Relaxed crystal structures

NpSi2 (I41/amd), no spin, relaxed in r2SCAN:
{"group": "I4_1/amd", "origin": 2, "cell": {"a": 3.808, "c": 14.333}, "sites": [["Np", "4a", 0, 0.75, 0.125], ["Si", "8e", 0, 0.25, 0.2944]]}

NpSi2 (I41/amd), relaxed in PBEsol:
{"group": "I4_1/amd", "origin": 2, "cell": {"a": 3.877, "c": 14.059}, "sites": [["Np", "4a", 0, 0.75, 0.125], ["Si", "8e", 0, 0.25, 0.293]]}

ThNi2 (I41/amd), relaxed in r2SCAN:
{"group": "I4_1/amd", "origin": 2, "cell": {"a": 3.827, "c": 14.85}, "sites": [["Th", "4a", 0, 0.75, 0.125], ["Ni", "8e", 0, 0.25, 0.2949]]}

NpGe2 (C2/c), relaxed in r2SCAN:
{"group": "C2/c", "cell": {"a": 5.738, "b": 5.722, "c": 8.543, "beta": 109.35}, "sites": [["Np", "4e", 0, 0.1338, 0.25], ["Ge", "8f", 0.0651, 0.3588, 0.9115]]}

YGe2 (I41/amd), no spin, relaxed in r2SCAN:
{"group": "I4_1/amd", "origin": 2, "cell": {"a": 3.971, "c": 16.461}, "sites": [["Y", "4a", 0, 0.75, 0.125], ["Ge", "8e", 0, 0.25, 0.2967]]}

AcPd2 (I41/amd), relaxed in r2SCAN:
{"group": "I4_1/amd", "origin": 2, "cell": {"a": 4.201, "c": 16.676}, "sites": [["Ac", "4a", 0, 0.75, 0.125], ["Pd", "8e", 0, 0.25, 0.2962]]}

Pd2B (I41/amd), relaxed in r2SCAN:
{"group": "I4_1/amd", "origin": 2, "cell": {"a": 4.298, "c": 8.568}, "sites": [["B", "4a", 0, 0.75, 0.125], ["Pd", "8e", 0, 0.25, 0.1143]]}

LaPt2 (I41/amd), relaxed in r2SCAN:
{"group": "I4_1/amd", "origin": 2, "cell": {"a": 4.08, "c": 16.713}, "sites": [["La", "4a", 0, 0.75, 0.125], ["Pt", "8e", 0, 0.25, 0.2973]]}

AcAu2 (I41/amd), relaxed in r2SCAN:
{"group": "I4_1/amd", "origin": 2, "cell": {"a": 4.266, "c": 17.829}, "sites": [["Ac", "4a", 0, 0.75, 0.125], ["Au", "8e", 0, 0.25, 0.2974]]}

AcAu2 (I41/amd), relaxed in PBEsol:
{"group": "I4_1/amd", "origin": 2, "cell": {"a": 4.217, "c": 17.637}, "sites": [["Ac", "4a", 0, 0.75, 0.125], ["Au", "8e", 0, 0.25, 0.2977]]}

AcPt2 (I41/amd), relaxed in r2SCAN:
{"group": "I4_1/amd", "origin": 2, "cell": {"a": 4.265, "c": 16.32}, "sites": [["Ac", "4a", 0, 0.75, 0.125], ["Pt", "8e", 0, 0.25, 0.2956]]}

PaGa2 (I41/amd), relaxed in r2SCAN:
{"group": "I4_1/amd", "origin": 2, "cell": {"a": 4.137, "c": 14.678}, "sites": [["Pa", "4a", 0, 0.75, 0.125], ["Ga", "8e", 0, 0.25, 0.2923]]}
